Relaxed structures: P63/mmc WS2(0001) on Cmcm InBr(010)

12 cells of WS2(0001) on 5 of InBr(010), with [11-20] along [10-1]; the film is strained by +0.9% and −3.0% in the plane and +1.2% along its normal. The learned potential PET-MAD placed the film on the substrate, for up to three pairs of terminations. DFT then relaxed up to 6 Å on each side of the interface, with the rest of the substrate held and the rest of the film rigid, and the same atoms of each slab alone.

The interface (40 Br, 40 In, 96 S and 48 W atoms), relaxed in r2SCAN+rVV10:
224
Lattice="4.4992 4.5398 0 -13.4975 9.0797 0 0 0 60.48" pbc="T T F"
In -4.498 3.402 6.849
In 0.002 3.402 6.849
In -8.997 7.942 6.849
In -4.498 7.942 6.849
In -8.997 12.482 6.849
Br -6.749 5.682 7.437
Br -2.25 5.682 7.437
Br 2.249 5.682 7.437
Br -11.248 10.221 7.437
Br -6.749 10.221 7.437
Br -4.499 3.412 9.839
Br 0 3.412 9.839
Br -8.998 7.952 9.839
Br -4.499 7.952 9.839
Br -8.998 12.492 9.839
In -6.748 5.678 10.42
In -2.249 5.678 10.42
In 2.25 5.678 10.42
In -11.247 10.218 10.42
In -6.748 10.218 10.42
In -2.25 3.405 12.992
In 2.25 3.405 12.992
In -11.248 7.945 12.992
In -6.749 7.945 12.992
In -2.25 7.945 12.992
Br 0 1.135 13.585
Br -4.499 5.675 13.585
Br 0 5.675 13.585
Br -8.998 10.215 13.585
Br -4.499 10.215 13.585
Br -2.25 3.405 15.977
Br 2.25 3.405 15.977
Br -11.248 7.945 15.977
Br -6.749 7.945 15.977
Br -2.25 7.945 15.977
In 0 1.135 16.571
In -4.499 5.675 16.571
In 0 5.675 16.571
In -8.998 10.215 16.571
In -4.499 10.215 16.571
In -4.499 3.405 19.1
In 0 3.405 19.1
In -8.998 7.945 19.1
In -4.499 7.945 19.1
In -8.998 12.485 19.1
Br -6.749 5.675 19.693
Br -2.25 5.675 19.693
Br 2.25 5.675 19.693
Br -11.248 10.215 19.693
Br -6.749 10.215 19.693
Br -4.499 3.405 22.085
Br 0 3.405 22.085
Br -8.998 7.945 22.085
Br -4.499 7.945 22.085
Br -8.998 12.485 22.085
In -6.749 5.675 22.678
In -2.25 5.675 22.678
In 2.25 5.675 22.678
In -11.248 10.215 22.678
In -6.749 10.215 22.678
In 2.188 3.367 25.237
In -2.171 3.455 25.224
In -6.782 7.912 25.231
In -2.263 7.933 25.21
In -11.165 7.994 25.231
Br -8.881 10.38 25.749
Br -0.106 0.975 25.751
Br -4.532 5.626 25.753
Br 0.123 5.84 25.762
Br -4.57 10.121 25.771
Br 2.009 3.17 28.225
Br -2.008 3.658 28.203
Br -6.873 7.791 28.215
Br -2.34 7.87 28.207
Br -10.993 8.207 28.221
In -0.139 1.022 28.721
In -4.53 5.617 28.736
In 0.134 5.84 28.735
In -4.583 10.127 28.745
In -8.839 10.359 28.716
S -2.288 2.366 31.822
S 2.954 3.893 31.85
S -0.04 4.63 31.838
S -3.034 5.401 31.804
S -6.057 6.167 31.796
S -9.058 6.942 31.826
S -0.789 7.671 31.795
S -3.804 8.434 31.797
S -6.809 9.207 31.818
S -7.561 12.226 31.846
S 0.711 1.627 31.865
S -9.816 9.952 31.861
W -1.041 1.11 33.422
W 1.212 3.381 33.432
W -1.793 4.131 33.399
W -4.79 4.895 33.369
W -7.795 5.649 33.378
W 0.457 6.404 33.391
W -2.54 7.164 33.373
W -5.544 7.92 33.376
W -8.539 8.681 33.412
W -11.544 9.429 33.439
W -6.292 10.949 33.404
W -9.293 11.702 33.429
S -6.047 6.161 34.947
S -3.798 8.431 34.948
S 0.696 1.628 35.008
S -2.312 2.387 34.979
S 2.951 3.9 35.005
S -0.061 4.663 34.982
S -3.057 5.416 34.953
S -9.038 6.913 34.973
S -0.804 7.687 34.95
S -6.785 9.184 34.972
S -9.792 9.941 35.004
S -7.544 12.206 35.001
S -1.031 1.09 38.105
S 1.218 3.36 38.105
S -1.781 4.117 38.105
S -4.78 4.873 38.105
S -7.78 5.63 38.105
S 0.469 6.387 38.105
S -2.531 7.143 38.105
S -5.53 7.9 38.105
S -8.53 8.657 38.105
S -11.529 9.413 38.105
S -6.28 10.927 38.105
S -9.28 11.683 38.105
W 0.713 1.604 39.678
W -2.286 2.36 39.678
W 2.963 3.874 39.678
W -0.037 4.63 39.678
W -3.036 5.387 39.678
W -6.036 6.144 39.678
W -9.035 6.9 39.678
W -0.787 7.657 39.678
W -3.786 8.413 39.678
W -6.786 9.17 39.678
W -9.785 9.927 39.678
W -7.535 12.197 39.678
S -1.031 1.091 41.251
S 1.218 3.361 41.251
S -1.781 4.117 41.251
S -4.781 4.874 41.251
S -7.78 5.63 41.251
S 0.468 6.387 41.251
S -2.531 7.144 41.251
S -5.531 7.9 41.251
S -8.53 8.657 41.251
S -11.529 9.414 41.251
S -6.28 10.927 41.251
S -9.28 11.684 41.251
S 0.718 1.598 44.389
S -2.281 2.354 44.389
S 2.968 3.868 44.389
S -0.032 4.624 44.389
S -3.031 5.381 44.389
S -6.031 6.138 44.389
S -9.03 6.894 44.389
S -0.782 7.651 44.389
S -3.781 8.407 44.389
S -6.78 9.164 44.389
S -9.78 9.921 44.389
S -7.53 12.191 44.389
W -1.027 1.084 45.962
W 1.223 3.354 45.962
W -1.777 4.11 45.962
W -4.776 4.867 45.962
W -7.776 5.624 45.962
W 0.473 6.38 45.962
W -2.527 7.137 45.962
W -5.526 7.894 45.962
W -8.525 8.65 45.962
W -11.525 9.407 45.962
W -6.276 10.92 45.962
W -9.275 11.677 45.962
S 0.718 1.597 47.535
S -2.281 2.354 47.535
S 2.968 3.867 47.535
S -0.031 4.624 47.535
S -3.031 5.38 47.535
S -6.03 6.137 47.535
S -9.03 6.894 47.535
S -0.781 7.65 47.535
S -3.781 8.407 47.535
S -6.78 9.164 47.535
S -9.78 9.92 47.535
S -7.53 12.19 47.535
S -1.009 1.077 50.584
S 1.24 3.347 50.584
S -1.759 4.103 50.584
S -4.759 4.86 50.584
S -7.758 5.617 50.584
S 0.491 6.373 50.584
S -2.509 7.13 50.584
S -5.508 7.887 50.584
S -8.508 8.643 50.584
S -11.507 9.4 50.584
S -6.258 10.913 50.584
S -9.258 11.67 50.584
W 0.734 1.59 52.157
W -2.265 2.347 52.157
W 2.983 3.86 52.157
W -0.016 4.617 52.157
W -3.015 5.373 52.157
W -6.015 6.13 52.157
W -9.014 6.886 52.157
W -0.766 7.643 52.157
W -3.765 8.4 52.157
W -6.765 9.156 52.157
W -9.764 9.913 52.157
W -7.515 12.183 52.157
S -1.01 1.079 53.729
S 1.24 3.348 53.729
S -1.759 4.105 53.729
S -4.759 4.862 53.729
S -7.758 5.618 53.729
S 0.49 6.375 53.729
S -2.509 7.132 53.729
S -5.509 7.888 53.729
S -8.508 8.645 53.729
S -11.508 9.402 53.729
S -6.258 10.915 53.729
S -9.258 11.671 53.729

The strained slab of P63/mmc WS2(0001) alone (96 S and 48 W atoms), relaxed in r2SCAN+rVV10:
144
Lattice="4.4992 4.5398 0 -13.4975 9.0797 0 0 0 35.84" pbc="T T F"
S 0.702 1.633 6.983
S -2.297 2.389 6.983
S 2.951 3.902 6.983
S -0.048 4.658 6.983
S -3.047 5.415 6.983
S -6.047 6.172 6.983
S -9.046 6.929 6.983
S -0.798 7.686 6.983
S -3.797 8.442 6.983
S -6.797 9.199 6.983
S -9.796 9.955 6.983
S -7.546 12.225 6.983
W -1.04 1.117 8.557
W 1.21 3.387 8.557
W -1.79 4.143 8.557
W -4.789 4.9 8.557
W -7.789 5.657 8.557
W 0.46 6.413 8.556
W -2.54 7.17 8.557
W -5.539 7.927 8.556
W -8.539 8.683 8.557
W -11.538 9.44 8.556
W -6.289 10.953 8.557
W -9.289 11.71 8.557
S 0.703 1.631 10.13
S -2.297 2.388 10.13
S 2.953 3.902 10.131
S -0.047 4.659 10.131
S -3.046 5.415 10.131
S -6.046 6.172 10.131
S -9.045 6.928 10.131
S -0.797 7.684 10.131
S -3.797 8.441 10.131
S -6.795 9.198 10.131
S -9.796 9.955 10.13
S -7.546 12.225 10.13
S -1.033 1.108 13.206
S 1.217 3.378 13.206
S -1.783 4.135 13.206
S -4.782 4.891 13.206
S -7.782 5.648 13.206
S 0.467 6.404 13.206
S -2.533 7.161 13.206
S -5.532 7.918 13.206
S -8.531 8.674 13.206
S -11.531 9.431 13.206
S -6.282 10.944 13.206
S -9.281 11.701 13.206
W 0.711 1.621 14.779
W -2.288 2.378 14.779
W 2.961 3.891 14.779
W -0.039 4.648 14.779
W -3.038 5.405 14.779
W -6.038 6.161 14.779
W -9.037 6.918 14.779
W -0.788 7.675 14.779
W -3.788 8.431 14.779
W -6.787 9.188 14.779
W -9.787 9.944 14.779
W -7.537 12.214 14.779
S -1.033 1.108 16.352
S 1.216 3.378 16.352
S -1.783 4.135 16.352
S -4.782 4.892 16.352
S -7.782 5.648 16.352
S 0.467 6.405 16.352
S -2.533 7.161 16.352
S -5.532 7.918 16.352
S -8.532 8.675 16.352
S -11.531 9.431 16.352
S -6.282 10.945 16.352
S -9.282 11.701 16.352
S 0.716 1.615 19.491
S -2.283 2.372 19.491
S 2.966 3.885 19.491
S -0.033 4.642 19.491
S -3.033 5.399 19.491
S -6.032 6.155 19.491
S -9.032 6.912 19.491
S -0.783 7.669 19.491
S -3.783 8.425 19.491
S -6.782 9.182 19.491
S -9.782 9.938 19.491
S -7.532 12.208 19.491
W -1.029 1.101 21.064
W 1.221 3.371 21.064
W -1.779 4.128 21.064
W -4.778 4.885 21.064
W -7.777 5.641 21.064
W 0.471 6.398 21.064
W -2.528 7.155 21.064
W -5.528 7.911 21.064
W -8.527 8.668 21.064
W -11.527 9.425 21.064
W -6.278 10.938 21.064
W -9.277 11.694 21.064
S 0.717 1.615 22.636
S -2.283 2.372 22.636
S 2.966 3.885 22.636
S -0.033 4.642 22.636
S -3.033 5.398 22.636
S -6.032 6.155 22.636
S -9.032 6.912 22.636
S -0.783 7.668 22.636
S -3.783 8.425 22.636
S -6.782 9.181 22.636
S -9.781 9.938 22.636
S -7.532 12.208 22.636
S -1.011 1.095 25.686
S 1.239 3.365 25.686
S -1.761 4.121 25.686
S -4.76 4.878 25.686
S -7.76 5.634 25.686
S 0.489 6.391 25.686
S -2.511 7.148 25.686
S -5.51 7.904 25.686
S -8.51 8.661 25.686
S -11.509 9.418 25.686
S -6.26 10.931 25.686
S -9.259 11.688 25.686
W 0.732 1.608 27.259
W -2.267 2.364 27.259
W 2.982 3.878 27.259
W -0.018 4.634 27.259
W -3.017 5.391 27.259
W -6.017 6.148 27.259
W -9.016 6.904 27.259
W -0.768 7.661 27.259
W -3.767 8.418 27.259
W -6.767 9.174 27.259
W -9.766 9.931 27.259
W -7.516 12.201 27.259
S -1.011 1.096 28.831
S 1.238 3.366 28.831
S -1.761 4.123 28.831
S -4.761 4.879 28.831
S -7.76 5.636 28.831
S 0.488 6.393 28.831
S -2.511 7.149 28.831
S -5.511 7.906 28.831
S -8.51 8.663 28.831
S -11.509 9.419 28.831
S -6.26 10.933 28.831
S -9.26 11.689 28.831
